Relaxed structures from a DFT study of an adlayer of atomic Al on Al-terminated γ-TiAl(110)

They can include metastable forms and reference structures, such as a clean host or a free molecule. Learned potentials proposed many of the starting structures, and made any amorphous part.

A slab (Al57Ti36), relaxed in rev-vdW-DF2 with the first 48 atoms held:
93
Lattice="12.1905 0 0 -4.0635 11.2331 0 0 0 25" pbc="T T F"
Al 0 1.404 6
Al 4.064 1.404 6
Al 8.127 1.404 6
Al 0 4.212 6
Al 4.064 4.212 6
Al 8.127 4.212 6
Al 0 7.021 6
Al 4.064 7.021 6
Al 8.127 7.021 6
Al 0 9.829 6
Al 4.064 9.829 6
Al 8.127 9.829 6
Ti 2.032 0 7.404
Ti 6.095 0 7.404
Ti 10.159 0 7.404
Ti 2.032 2.808 7.404
Ti 6.095 2.808 7.404
Ti 10.159 2.808 7.404
Ti -2.032 5.617 7.404
Ti 2.032 5.617 7.404
Ti 6.095 5.617 7.404
Ti -2.032 8.425 7.404
Ti 2.032 8.425 7.404
Ti 6.095 8.425 7.404
Al 0 1.404 8.808
Al 4.064 1.404 8.808
Al 8.127 1.404 8.808
Al 0 4.212 8.808
Al 4.064 4.212 8.808
Al 8.127 4.212 8.808
Al 0 7.021 8.808
Al 4.064 7.021 8.808
Al 8.127 7.021 8.808
Al 0 9.829 8.808
Al 4.064 9.829 8.808
Al 8.127 9.829 8.808
Ti 2.032 0 10.212
Ti 6.095 0 10.212
Ti 10.159 0 10.212
Ti 2.032 2.808 10.212
Ti 6.095 2.808 10.212
Ti 10.159 2.808 10.212
Ti -2.032 5.617 10.212
Ti 2.032 5.617 10.212
Ti 6.095 5.617 10.212
Ti -2.032 8.425 10.212
Ti 2.032 8.425 10.212
Ti 6.095 8.425 10.212
Al -0.007 1.402 11.617
Al 4.074 1.408 11.625
Al 8.119 1.402 11.632
Al -0.002 4.205 11.594
Al 4.078 4.215 11.634
Al 8.109 4.205 11.636
Al 0.002 7.027 11.594
Al 4.081 7.027 11.636
Al 8.113 7.018 11.634
Al 0.007 9.83 11.616
Al 4.071 9.83 11.632
Al 8.117 9.825 11.626
Ti 2.032 0 12.93
Ti 2.047 5.628 12.942
Ti 10.144 5.603 12.942
Ti 2.044 2.802 12.99
Ti 10.146 2.789 12.999
Ti -2.042 8.43 12.991
Ti 2.043 8.443 13
Ti 6.109 0.006 13.051
Ti 6.084 2.806 13.08
Ti 6.095 5.616 13.105
Ti 6.107 8.426 13.081
Ti 6.08 11.225 13.051
Al 0.011 4.22 14.316
Al -0.011 7.011 14.318
Al -0.009 1.391 14.375
Al 4.09 1.377 14.412
Al 8.088 1.4 14.368
Al 4.098 4.186 14.44
Al 8.071 4.21 14.436
Al 4.119 7.022 14.437
Al 8.093 7.045 14.44
Al 0.009 9.841 14.375
Al 4.102 9.831 14.368
Al 8.101 9.854 14.414
Al 10.236 2.991 15.747
Al 1.997 5.453 15.692
Al -1.997 5.778 15.691
Al 1.954 8.237 15.748
Al 1.927 2.691 15.887
Al -1.929 8.539 15.89
Al -2.033 11.232 15.851
Al -0.044 4.289 17.164
Al 0.043 6.942 17.167

A slab (Al57Ti36), relaxed in rev-vdW-DF2 with the first 48 atoms held:
93
Lattice="12.1905 0 0 -4.0635 11.2331 0 0 0 25" pbc="T T F"
Al 0 1.404 6
Al 4.064 1.404 6
Al 8.127 1.404 6
Al 0 4.212 6
Al 4.064 4.212 6
Al 8.127 4.212 6
Al 0 7.021 6
Al 4.064 7.021 6
Al 8.127 7.021 6
Al 0 9.829 6
Al 4.064 9.829 6
Al 8.127 9.829 6
Ti 2.032 0 7.404
Ti 6.095 0 7.404
Ti 10.159 0 7.404
Ti 2.032 2.808 7.404
Ti 6.095 2.808 7.404
Ti 10.159 2.808 7.404
Ti -2.032 5.617 7.404
Ti 2.032 5.617 7.404
Ti 6.095 5.617 7.404
Ti -2.032 8.425 7.404
Ti 2.032 8.425 7.404
Ti 6.095 8.425 7.404
Al 0 1.404 8.808
Al 4.064 1.404 8.808
Al 8.127 1.404 8.808
Al 0 4.212 8.808
Al 4.064 4.212 8.808
Al 8.127 4.212 8.808
Al 0 7.021 8.808
Al 4.064 7.021 8.808
Al 8.127 7.021 8.808
Al 0 9.829 8.808
Al 4.064 9.829 8.808
Al 8.127 9.829 8.808
Ti 2.032 0 10.212
Ti 6.095 0 10.212
Ti 10.159 0 10.212
Ti 2.032 2.808 10.212
Ti 6.095 2.808 10.212
Ti 10.159 2.808 10.212
Ti -2.032 5.617 10.212
Ti 2.032 5.617 10.212
Ti 6.095 5.617 10.212
Ti -2.032 8.425 10.212
Ti 2.032 8.425 10.212
Ti 6.095 8.425 10.212
Al -0.005 1.41 11.604
Al 4.067 1.404 11.617
Al 8.128 1.403 11.627
Al 0.002 4.214 11.614
Al 4.066 4.209 11.617
Al 8.123 4.209 11.627
Al 0.004 7.024 11.608
Al 4.067 7.03 11.613
Al 8.12 7.014 11.616
Al -0.002 9.827 11.62
Al 4.066 9.832 11.625
Al 8.125 9.818 11.607
Ti 2.019 0.003 12.947
Ti 2.027 2.806 12.93
Ti 6.08 0.013 13.024
Ti 10.186 0.007 12.97
Ti 10.158 2.807 13.029
Ti -2.02 5.607 12.987
Ti 2.04 5.622 12.997
Ti 6.074 5.601 12.984
Ti -2.04 8.415 13
Ti 2.033 8.439 13.003
Ti 6.102 8.432 13.039
Ti 6.101 2.786 13.059
Al 0.009 1.406 14.387
Al 4.078 1.404 14.387
Al 8.104 1.387 14.367
Al 0.002 4.197 14.393
Al 4.053 4.184 14.392
Al 8.14 4.231 14.383
Al 0.004 7.017 14.386
Al 4.059 6.999 14.392
Al 8.126 7.055 14.384
Al 0 9.841 14.398
Al 4.017 9.817 14.4
Al 8.168 9.842 14.409
Al 6.094 11.042 15.733
Al 6.096 5.773 15.755
Al -2.032 5.904 15.766
Al 2.026 8.12 15.794
Al 2.035 0.05 15.851
Al 2.025 2.76 15.853
Al 2.025 5.446 15.873
Al 6.078 8.416 15.917
Al -2.001 8.587 15.886

A slab (Al57Ti36), relaxed in rev-vdW-DF2 with the first 48 atoms held:
93
Lattice="12.1905 0 0 -4.0635 11.2331 0 0 0 25" pbc="T T F"
Al 0 1.404 6
Al 4.064 1.404 6
Al 8.127 1.404 6
Al 0 4.212 6
Al 4.064 4.212 6
Al 8.127 4.212 6
Al 0 7.021 6
Al 4.064 7.021 6
Al 8.127 7.021 6
Al 0 9.829 6
Al 4.064 9.829 6
Al 8.127 9.829 6
Ti 2.032 0 7.404
Ti 6.095 0 7.404
Ti 10.159 0 7.404
Ti 2.032 2.808 7.404
Ti 6.095 2.808 7.404
Ti 10.159 2.808 7.404
Ti -2.032 5.617 7.404
Ti 2.032 5.617 7.404
Ti 6.095 5.617 7.404
Ti -2.032 8.425 7.404
Ti 2.032 8.425 7.404
Ti 6.095 8.425 7.404
Al 0 1.404 8.808
Al 4.064 1.404 8.808
Al 8.127 1.404 8.808
Al 0 4.212 8.808
Al 4.064 4.212 8.808
Al 8.127 4.212 8.808
Al 0 7.021 8.808
Al 4.064 7.021 8.808
Al 8.127 7.021 8.808
Al 0 9.829 8.808
Al 4.064 9.829 8.808
Al 8.127 9.829 8.808
Ti 2.032 0 10.212
Ti 6.095 0 10.212
Ti 10.159 0 10.212
Ti 2.032 2.808 10.212
Ti 6.095 2.808 10.212
Ti 10.159 2.808 10.212
Ti -2.032 5.617 10.212
Ti 2.032 5.617 10.212
Ti 6.095 5.617 10.212
Ti -2.032 8.425 10.212
Ti 2.032 8.425 10.212
Ti 6.095 8.425 10.212
Al 0.001 1.424 11.619
Al 4.058 1.401 11.58
Al 8.134 1.379 11.635
Al 0.008 4.232 11.621
Al 4.064 4.208 11.631
Al 8.136 4.193 11.592
Al 0.004 7.038 11.618
Al 4.058 7.031 11.625
Al 8.124 7.018 11.591
Al -0.011 9.839 11.639
Al 4.058 9.831 11.648
Al 8.122 9.834 11.605
Ti 10.142 5.606 12.915
Ti 1.968 0.025 13.004
Ti 10.211 0.005 13.043
Ti 6.134 2.789 13.006
Ti 10.175 2.807 13.036
Ti 2.004 2.878 13.028
Ti 6.119 5.61 12.955
Ti -2.092 8.412 12.982
Ti 6.127 8.42 13.002
Ti 2.06 5.654 13.07
Ti 2.018 8.432 13.105
Ti 2.019 11.21 13.136
Al 4.011 1.446 14.192
Al 8.107 4.215 14.309
Al 8.267 1.391 14.408
Al -0.069 4.211 14.396
Al 4.239 4.185 14.388
Al -0.123 7.022 14.354
Al 4.249 6.996 14.354
Al 8.033 6.975 14.37
Al -0.191 9.825 14.408
Al 4.273 9.82 14.389
Al 8.01 9.771 14.427
Al -0.069 1.391 14.458
Al 6.043 2.123 15.707
Al 10.093 5.659 15.688
Al 2.039 7.372 15.829
Al 2.057 9.98 15.774
Al 2.134 2.219 15.905
Al 2.106 4.796 15.88
Al -2.189 8.257 15.881
Al -2.324 10.835 16.008
Al 4.253 0.363 16.614

A slab (Al60Ti36), relaxed in rev-vdW-DF2 with the first 48 atoms held:
96
Lattice="12.1905 0 0 -4.0635 11.2331 0 0 0 25" pbc="T T F"
Al 0 1.404 6
Al 4.064 1.404 6
Al 8.127 1.404 6
Al 0 4.212 6
Al 4.064 4.212 6
Al 8.127 4.212 6
Al 0 7.021 6
Al 4.064 7.021 6
Al 8.127 7.021 6
Al 0 9.829 6
Al 4.064 9.829 6
Al 8.127 9.829 6
Ti 2.032 0 7.404
Ti 6.095 0 7.404
Ti 10.159 0 7.404
Ti 2.032 2.808 7.404
Ti 6.095 2.808 7.404
Ti 10.159 2.808 7.404
Ti -2.032 5.617 7.404
Ti 2.032 5.617 7.404
Ti 6.095 5.617 7.404
Ti -2.032 8.425 7.404
Ti 2.032 8.425 7.404
Ti 6.095 8.425 7.404
Al 0 1.404 8.808
Al 4.064 1.404 8.808
Al 8.127 1.404 8.808
Al 0 4.212 8.808
Al 4.064 4.212 8.808
Al 8.127 4.212 8.808
Al 0 7.021 8.808
Al 4.064 7.021 8.808
Al 8.127 7.021 8.808
Al 0 9.829 8.808
Al 4.064 9.829 8.808
Al 8.127 9.829 8.808
Ti 2.032 0 10.212
Ti 6.095 0 10.212
Ti 10.159 0 10.212
Ti 2.032 2.808 10.212
Ti 6.095 2.808 10.212
Ti 10.159 2.808 10.212
Ti -2.032 5.617 10.212
Ti 2.032 5.617 10.212
Ti 6.095 5.617 10.212
Ti -2.032 8.425 10.212
Ti 2.032 8.425 10.212
Ti 6.095 8.425 10.212
Al 0 1.405 11.618
Al 4.064 1.405 11.618
Al 8.127 1.405 11.618
Al 0 4.213 11.618
Al 4.064 4.213 11.618
Al 8.127 4.213 11.618
Al 0 7.021 11.618
Al 4.064 7.021 11.618
Al 8.127 7.021 11.618
Al 0 9.83 11.618
Al 4.064 9.83 11.618
Al 8.127 9.83 11.618
Ti 2.032 0.001 12.974
Ti 6.096 0.001 12.974
Ti 10.159 0.001 12.974
Ti 2.032 2.809 12.974
Ti 6.095 2.809 12.974
Ti 10.159 2.809 12.974
Ti -2.031 5.618 12.974
Ti 2.032 5.618 12.974
Ti 6.095 5.618 12.974
Ti -2.032 8.426 12.974
Ti 2.032 8.426 12.974
Ti 6.095 8.426 12.974
Al 0 1.407 14.433
Al 4.064 1.407 14.433
Al 8.127 1.406 14.433
Al 0 4.215 14.434
Al 4.064 4.215 14.433
Al 8.127 4.215 14.433
Al 0 7.023 14.434
Al 4.064 7.023 14.433
Al 8.127 7.023 14.433
Al 0 9.831 14.434
Al 4.064 9.831 14.434
Al 8.127 9.832 14.433
Al 2.032 0.006 15.867
Al 6.095 0.006 15.867
Al 10.159 0.006 15.867
Al 2.032 2.814 15.867
Al 6.096 2.814 15.867
Al 10.158 2.814 15.867
Al -2.031 5.622 15.867
Al 2.032 5.622 15.867
Al 6.095 5.622 15.867
Al -2.032 8.431 15.867
Al 2.033 8.43 15.867
Al 6.096 8.431 15.867

A slab (Al60Ti36), relaxed in rev-vdW-DF2 with the first 48 atoms held:
96
Lattice="12.1905 0 0 -4.0635 11.2331 0 0 0 25" pbc="T T F"
Al 0 1.404 6
Al 4.064 1.404 6
Al 8.127 1.404 6
Al 0 4.212 6
Al 4.064 4.212 6
Al 8.127 4.212 6
Al 0 7.021 6
Al 4.064 7.021 6
Al 8.127 7.021 6
Al 0 9.829 6
Al 4.064 9.829 6
Al 8.127 9.829 6
Ti 2.032 0 7.404
Ti 6.095 0 7.404
Ti 10.159 0 7.404
Ti 2.032 2.808 7.404
Ti 6.095 2.808 7.404
Ti 10.159 2.808 7.404
Ti -2.032 5.617 7.404
Ti 2.032 5.617 7.404
Ti 6.095 5.617 7.404
Ti -2.032 8.425 7.404
Ti 2.032 8.425 7.404
Ti 6.095 8.425 7.404
Al 0 1.404 8.808
Al 4.064 1.404 8.808
Al 8.127 1.404 8.808
Al 0 4.212 8.808
Al 4.064 4.212 8.808
Al 8.127 4.212 8.808
Al 0 7.021 8.808
Al 4.064 7.021 8.808
Al 8.127 7.021 8.808
Al 0 9.829 8.808
Al 4.064 9.829 8.808
Al 8.127 9.829 8.808
Ti 2.032 0 10.212
Ti 6.095 0 10.212
Ti 10.159 0 10.212
Ti 2.032 2.808 10.212
Ti 6.095 2.808 10.212
Ti 10.159 2.808 10.212
Ti -2.032 5.617 10.212
Ti 2.032 5.617 10.212
Ti 6.095 5.617 10.212
Ti -2.032 8.425 10.212
Ti 2.032 8.425 10.212
Ti 6.095 8.425 10.212
Al -0.003 1.39 11.618
Al 4.056 1.399 11.585
Al 8.145 1.405 11.627
Al -0.01 4.203 11.609
Al 4.062 4.23 11.591
Al 8.136 4.211 11.632
Al -0.016 7.007 11.618
Al 8.126 7.027 11.602
Al 4.073 7.055 11.6
Al -0.012 9.816 11.609
Al 4.087 9.838 11.646
Al 8.123 9.81 11.658
Ti 2.065 2.815 12.912
Ti 6.052 2.8 12.94
Ti 2.027 5.628 12.933
Ti 6.069 0.025 12.976
Ti 6.05 5.612 13.007
Ti 2.006 8.456 12.98
Ti -1.993 11.224 12.961
Ti 10.182 0.032 13.137
Ti 10.175 2.787 13.089
Ti 10.167 5.549 13.097
Ti -1.991 8.376 13.1
Ti 6.079 8.466 13.207
Al 8.1 6.95 14.229
Al 0.181 1.442 14.337
Al 7.933 1.42 14.342
Al 0.146 4.203 14.34
Al 3.946 6.983 14.293
Al 4.127 1.456 14.361
Al 4.085 4.223 14.364
Al 7.941 4.178 14.351
Al 0.057 7.026 14.428
Al 0.086 9.9 14.407
Al 3.894 9.868 14.403
Al 8.299 9.871 14.416
Al 6.044 6.142 15.694
Al 10.189 1.448 15.796
Al 10.167 3.992 15.827
Al 2.026 5.56 15.838
Al 2.161 0.367 15.885
Al 2.1 2.947 15.868
Al -2.141 6.527 15.949
Al 1.967 8.295 15.855
Al 6.1 10.132 15.895
Al -1.739 9.06 16.109
Al 4.541 8.168 16.629
Al 7.791 8.167 16.552

A slab (Al60Ti36), relaxed in rev-vdW-DF2 with the first 48 atoms held:
96
Lattice="12.1905 0 0 -4.0635 11.2331 0 0 0 25" pbc="T T F"
Al 0 1.404 6
Al 4.064 1.404 6
Al 8.127 1.404 6
Al 0 4.212 6
Al 4.064 4.212 6
Al 8.127 4.212 6
Al 0 7.021 6
Al 4.064 7.021 6
Al 8.127 7.021 6
Al 0 9.829 6
Al 4.064 9.829 6
Al 8.127 9.829 6
Ti 2.032 0 7.404
Ti 6.095 0 7.404
Ti 10.159 0 7.404
Ti 2.032 2.808 7.404
Ti 6.095 2.808 7.404
Ti 10.159 2.808 7.404
Ti -2.032 5.617 7.404
Ti 2.032 5.617 7.404
Ti 6.095 5.617 7.404
Ti -2.032 8.425 7.404
Ti 2.032 8.425 7.404
Ti 6.095 8.425 7.404
Al 0 1.404 8.808
Al 4.064 1.404 8.808
Al 8.127 1.404 8.808
Al 0 4.212 8.808
Al 4.064 4.212 8.808
Al 8.127 4.212 8.808
Al 0 7.021 8.808
Al 4.064 7.021 8.808
Al 8.127 7.021 8.808
Al 0 9.829 8.808
Al 4.064 9.829 8.808
Al 8.127 9.829 8.808
Ti 2.032 0 10.212
Ti 6.095 0 10.212
Ti 10.159 0 10.212
Ti 2.032 2.808 10.212
Ti 6.095 2.808 10.212
Ti 10.159 2.808 10.212
Ti -2.032 5.617 10.212
Ti 2.032 5.617 10.212
Ti 6.095 5.617 10.212
Ti -2.032 8.425 10.212
Ti 2.032 8.425 10.212
Ti 6.095 8.425 10.212
Al -0.001 1.414 11.609
Al 4.065 1.401 11.592
Al 8.126 1.409 11.593
Al -0.017 4.189 11.617
Al 4.068 4.221 11.597
Al 8.122 4.239 11.618
Al -0.008 6.985 11.621
Al 4.064 7.021 11.603
Al 8.134 7.052 11.618
Al 0.005 9.798 11.613
Al 4.059 9.817 11.596
Al 8.145 9.85 11.632
Ti 6.084 2.818 12.919
Ti 2.042 11.213 12.912
Ti 6.096 5.711 13.032
Ti 2.032 8.333 13.02
Ti 2.138 0.021 13.089
Ti 10.074 0.005 13.061
Ti 2.119 2.795 13.099
Ti 10.053 2.784 13.129
Ti 2.077 5.541 13.067
Ti 10.08 5.593 13.113
Ti -1.958 8.457 13.106
Ti 6.053 8.511 13.072
Al -0.002 1.377 14.229
Al 4.33 1.417 14.34
Al 7.863 1.393 14.339
Al -0.028 4.206 14.256
Al 0.048 6.918 14.304
Al 4.066 7.025 14.327
Al 8.078 7.131 14.292
Al 3.853 9.832 14.334
Al 8.165 9.865 14.303
Al 4.294 4.198 14.351
Al 7.846 4.152 14.389
Al 0.247 9.882 14.367
Al 2.091 1.344 15.796
Al 10.099 1.252 15.781
Al 2.074 4.237 15.793
Al 10.025 4.162 15.789
Al -2.042 7.054 15.844
Al 6.058 9.855 15.825
Al -1.898 9.925 15.856
Al 2.149 6.864 16.027
Al 5.989 7.241 16.029
Al -0.036 2.758 16.611
Al 8.005 5.658 16.612
Al 0.124 8.421 16.603

A slab (Al60Ti36), relaxed in rev-vdW-DF2 with the first 48 atoms held:
96
Lattice="12.1905 0 0 -4.0635 11.2331 0 0 0 25" pbc="T T F"
Al 0 1.404 6
Al 4.064 1.404 6
Al 8.127 1.404 6
Al 0 4.212 6
Al 4.064 4.212 6
Al 8.127 4.212 6
Al 0 7.021 6
Al 4.064 7.021 6
Al 8.127 7.021 6
Al 0 9.829 6
Al 4.064 9.829 6
Al 8.127 9.829 6
Ti 2.032 0 7.404
Ti 6.095 0 7.404
Ti 10.159 0 7.404
Ti 2.032 2.808 7.404
Ti 6.095 2.808 7.404
Ti 10.159 2.808 7.404
Ti -2.032 5.617 7.404
Ti 2.032 5.617 7.404
Ti 6.095 5.617 7.404
Ti -2.032 8.425 7.404
Ti 2.032 8.425 7.404
Ti 6.095 8.425 7.404
Al 0 1.404 8.808
Al 4.064 1.404 8.808
Al 8.127 1.404 8.808
Al 0 4.212 8.808
Al 4.064 4.212 8.808
Al 8.127 4.212 8.808
Al 0 7.021 8.808
Al 4.064 7.021 8.808
Al 8.127 7.021 8.808
Al 0 9.829 8.808
Al 4.064 9.829 8.808
Al 8.127 9.829 8.808
Ti 2.032 0 10.212
Ti 6.095 0 10.212
Ti 10.159 0 10.212
Ti 2.032 2.808 10.212
Ti 6.095 2.808 10.212
Ti 10.159 2.808 10.212
Ti -2.032 5.617 10.212
Ti 2.032 5.617 10.212
Ti 6.095 5.617 10.212
Ti -2.032 8.425 10.212
Ti 2.032 8.425 10.212
Ti 6.095 8.425 10.212
Al -0.008 1.4 11.628
Al 4.065 1.416 11.598
Al 8.134 1.405 11.622
Al -0.002 4.212 11.619
Al 4.068 4.222 11.635
Al 8.126 4.217 11.624
Al -0.004 7.014 11.598
Al 4.074 7.02 11.634
Al 8.119 7.011 11.635
Al -0.001 9.833 11.583
Al 4.081 9.829 11.629
Al 8.109 9.822 11.626
Ti -2.038 8.421 12.945
Ti 2.034 8.442 12.939
Ti -2.037 11.218 12.945
Ti 6.103 0.009 12.959
Ti 2.034 2.813 12.987
Ti 6.099 2.827 13.009
Ti 10.149 2.795 13
Ti -2.021 5.598 13.022
Ti 2.016 5.631 12.984
Ti 6.105 5.632 13.073
Ti 6.1 8.411 13.101
Ti 6.097 11.217 13.075
Al 4.036 1.369 14.339
Al -0.006 9.822 14.32
Al 0.016 1.428 14.436
Al 8.145 1.403 14.409
Al 0.036 4.236 14.409
Al 4.054 4.213 14.404
Al 8.108 4.217 14.391
Al 0 7.043 14.356
Al 4.083 7.001 14.426
Al 8.114 7.015 14.439
Al 4.123 9.812 14.428
Al 8.082 9.83 14.422
Al 2.026 8.35 15.735
Al -2.021 8.499 15.74
Al 2.027 11.062 15.742
Al 2.054 0.02 15.76
Al 6.026 2.617 15.753
Al 10.157 3.022 15.768
Al 2.118 2.832 15.874
Al 1.965 5.567 15.91
Al -1.947 5.697 15.906
Al 4.109 1.271 17.156
Al 0.002 7.174 17.191
Al 0.001 9.827 17.242

A slab (Al63Ti36), relaxed in rev-vdW-DF2 with the first 48 atoms held:
99
Lattice="12.1905 0 0 -4.0635 11.2331 0 0 0 25" pbc="T T F"
Al 0 1.404 6
Al 4.064 1.404 6
Al 8.127 1.404 6
Al 0 4.212 6
Al 4.064 4.212 6
Al 8.127 4.212 6
Al 0 7.021 6
Al 4.064 7.021 6
Al 8.127 7.021 6
Al 0 9.829 6
Al 4.064 9.829 6
Al 8.127 9.829 6
Ti 2.032 0 7.404
Ti 6.095 0 7.404
Ti 10.159 0 7.404
Ti 2.032 2.808 7.404
Ti 6.095 2.808 7.404
Ti 10.159 2.808 7.404
Ti -2.032 5.617 7.404
Ti 2.032 5.617 7.404
Ti 6.095 5.617 7.404
Ti -2.032 8.425 7.404
Ti 2.032 8.425 7.404
Ti 6.095 8.425 7.404
Al 0 1.404 8.808
Al 4.064 1.404 8.808
Al 8.127 1.404 8.808
Al 0 4.212 8.808
Al 4.064 4.212 8.808
Al 8.127 4.212 8.808
Al 0 7.021 8.808
Al 4.064 7.021 8.808
Al 8.127 7.021 8.808
Al 0 9.829 8.808
Al 4.064 9.829 8.808
Al 8.127 9.829 8.808
Ti 2.032 0 10.212
Ti 6.095 0 10.212
Ti 10.159 0 10.212
Ti 2.032 2.808 10.212
Ti 6.095 2.808 10.212
Ti 10.159 2.808 10.212
Ti -2.032 5.617 10.212
Ti 2.032 5.617 10.212
Ti 6.095 5.617 10.212
Ti -2.032 8.425 10.212
Ti 2.032 8.425 10.212
Ti 6.095 8.425 10.212
Al 0.001 1.407 11.632
Al 4.051 1.4 11.609
Al 8.138 1.412 11.617
Al -0.007 4.187 11.599
Al 4.056 4.196 11.584
Al 8.139 4.225 11.624
Al -0.012 7.008 11.624
Al 4.071 7.038 11.584
Al 8.134 7.046 11.599
Al -0.011 9.821 11.618
Al 4.076 9.833 11.609
Al 8.126 9.826 11.632
Ti 6.095 0 12.947
Ti 6.093 2.811 12.947
Ti 2.058 5.6 12.939
Ti 6.069 5.633 12.939
Ti 2.034 8.422 12.947
Ti 10.13 0.031 13.083
Ti 2.084 2.771 13.119
Ti 10.122 2.824 13.138
Ti -2.032 5.617 13.113
Ti -1.994 8.409 13.138
Ti 6.043 8.462 13.119
Ti -2.003 11.202 13.083
Al 0.087 4.257 14.227
Al 8.04 6.976 14.227
Al 0.012 1.391 14.305
Al 4.142 4.26 14.29
Al 3.985 6.973 14.29
Al 8.115 9.842 14.305
Al 4.192 1.416 14.362
Al 7.974 1.408 14.394
Al 7.978 4.212 14.399
Al 0.149 7.022 14.4
Al 0.152 9.825 14.394
Al 3.935 9.818 14.362
Al 2.048 5.349 15.773
Al 6.079 5.884 15.773
Al 6.095 0 15.895
Al 2.072 0.915 15.907
Al 10.127 1.662 15.921
Al 6.1 2.928 15.919
Al 10.229 4.316 15.886
Al -2.102 6.918 15.886
Al 2.027 8.307 15.919
Al -2 9.571 15.921
Al 6.055 10.319 15.907
Al 0.441 2.997 16.505
Al 7.686 8.236 16.505
Al 3.434 3.08 16.552
Al 4.693 8.154 16.552

A slab (Al63Ti36), relaxed in rev-vdW-DF2 with the first 48 atoms held:
99
Lattice="12.1905 0 0 -4.0635 11.2331 0 0 0 25" pbc="T T F"
Al 0 1.404 6
Al 4.064 1.404 6
Al 8.127 1.404 6
Al 0 4.212 6
Al 4.064 4.212 6
Al 8.127 4.212 6
Al 0 7.021 6
Al 4.064 7.021 6
Al 8.127 7.021 6
Al 0 9.829 6
Al 4.064 9.829 6
Al 8.127 9.829 6
Ti 2.032 0 7.404
Ti 6.095 0 7.404
Ti 10.159 0 7.404
Ti 2.032 2.808 7.404
Ti 6.095 2.808 7.404
Ti 10.159 2.808 7.404
Ti -2.032 5.617 7.404
Ti 2.032 5.617 7.404
Ti 6.095 5.617 7.404
Ti -2.032 8.425 7.404
Ti 2.032 8.425 7.404
Ti 6.095 8.425 7.404
Al 0 1.404 8.808
Al 4.064 1.404 8.808
Al 8.127 1.404 8.808
Al 0 4.212 8.808
Al 4.064 4.212 8.808
Al 8.127 4.212 8.808
Al 0 7.021 8.808
Al 4.064 7.021 8.808
Al 8.127 7.021 8.808
Al 0 9.829 8.808
Al 4.064 9.829 8.808
Al 8.127 9.829 8.808
Ti 2.032 0 10.212
Ti 6.095 0 10.212
Ti 10.159 0 10.212
Ti 2.032 2.808 10.212
Ti 6.095 2.808 10.212
Ti 10.159 2.808 10.212
Ti -2.032 5.617 10.212
Ti 2.032 5.617 10.212
Ti 6.095 5.617 10.212
Ti -2.032 8.425 10.212
Ti 2.032 8.425 10.212
Ti 6.095 8.425 10.212
Al 0.018 1.433 11.588
Al 4.061 1.387 11.636
Al 8.122 1.418 11.564
Al -0.002 4.219 11.623
Al 4.058 4.196 11.61
Al 8.125 4.208 11.612
Al -0.007 7.024 11.627
Al 4.053 7.013 11.605
Al 8.136 7.024 11.606
Al -0.004 9.808 11.635
Al 4.051 9.825 11.581
Al 8.152 9.836 11.608
Ti 10.164 0.019 12.892
Ti 6.096 8.431 12.907
Ti 6.099 2.776 13.031
Ti 6.089 5.609 12.958
Ti 2.049 11.205 13.035
Ti 2.052 2.797 13.12
Ti 10.123 2.864 13.076
Ti 2.059 5.607 13.067
Ti 10.097 5.642 13.094
Ti -2.058 8.433 13.138
Ti 2.06 8.405 13.087
Ti -2.018 11.224 13.105
Al -0.091 1.351 14.222
Al 8.186 1.353 14.198
Al -0.007 4.219 14.3
Al 4.145 4.284 14.326
Al -0.008 6.973 14.302
Al 7.93 7.061 14.347
Al 7.97 9.839 14.341
Al 4.231 9.872 14.279
Al 4.14 1.464 14.412
Al 7.997 4.222 14.373
Al 4.17 7.111 14.356
Al 0.08 9.869 14.354
Al 10.146 0.229 15.782
Al 6.255 0.802 15.923
Al 1.943 1.303 15.911
Al 2.083 4.007 15.939
Al 10.126 4.565 15.914
Al 2.079 6.649 15.908
Al -2.167 7.136 15.854
Al 6.053 8.702 15.901
Al 2.283 9.43 15.896
Al -2.074 9.909 15.873
Al 5.995 6.032 15.953
Al 5.926 3.419 16.059
Al 8.552 2.494 16.526
Al -0.411 2.58 16.528
Al 0.018 8.363 16.658
